Relaxed crystal structures

Bi3Se4 (R-3m), relaxed in r2SCAN+rVV10:
{"group": "R-3m", "cell": {"a": 4.325, "c": 37.7}, "sites": [["Bi", "3a", 0, 0, 0], ["Bi", "6c", 0, 0, 0.4281], ["Se", "6c", 0, 0, 0.1313], ["Se", "6c", 0, 0, 0.2905]]}

Sc3Se4 (Pm-3m), relaxed in r2SCAN+rVV10:
{"group": "Pm-3m", "cell": {"a": 5.382}, "sites": [["Sc", "3c", 0, 0.5, 0.5], ["Se", "1b", 0.5, 0.5, 0.5], ["Se", "3d", 0.5, 0, 0]]}

Po3Se4 (P2/c), relaxed in r2SCAN+rVV10:
{"group": "P2/c", "cell": {"a": 15.771, "b": 3.969, "c": 6.897, "beta": 98.83}, "sites": [["Po", "2e", 0, 0.0025, 0.25], ["Po", "4g", 0.3005, 0.2529, 0.6792], ["Se", "4g", 0.1875, 0.2502, 0.9718], ["Se", "4g", 0.412, 0.2549, 0.3881]]}

Pd3Se4 (C2/m), relaxed in LDA:
{"group": "I2/m", "cell": {"a": 6.305, "b": 3.817, "c": 10.739, "beta": 91.82}, "sites": [["Pd", "2a", 0, 0, 0], ["Pd", "4i", 0.9768, 0, 0.2645], ["Se", "4i", 0.3488, 0, 0.36], ["Se", "4i", 0.3455, 0, 0.8896]]}

Rh3Se4 (C2/m), relaxed in optB86b-vdW:
{"group": "I2/m", "cell": {"a": 6.312, "b": 3.688, "c": 11.069, "beta": 93.42}, "sites": [["Rh", "2a", 0, 0, 0], ["Rh", "4i", 0.974, 0, 0.2694], ["Se", "4i", 0.3479, 0, 0.3637], ["Se", "4i", 0.335, 0, 0.886]]}

Pt3Se4 (R-3m), relaxed in optB86b-vdW:
{"group": "R-3m", "cell": {"a": 3.77, "c": 34.239}, "sites": [["Pt", "3a", 0, 0, 0], ["Pt", "6c", 0, 0, 0.1435], ["Se", "6c", 0, 0, 0.2954], ["Se", "6c", 0, 0, 0.4433]]}

Pd3Se4 (Fd-3m), relaxed in optB86b-vdW:
{"group": "Fd-3m", "origin": 2, "cell": {"a": 10.562}, "sites": [["Pd", "8a", 0.125, 0.125, 0.125], ["Pd", "16d", 0.5, 0.5, 0.5], ["Se", "32e", 0.26, 0.26, 0.26]]}
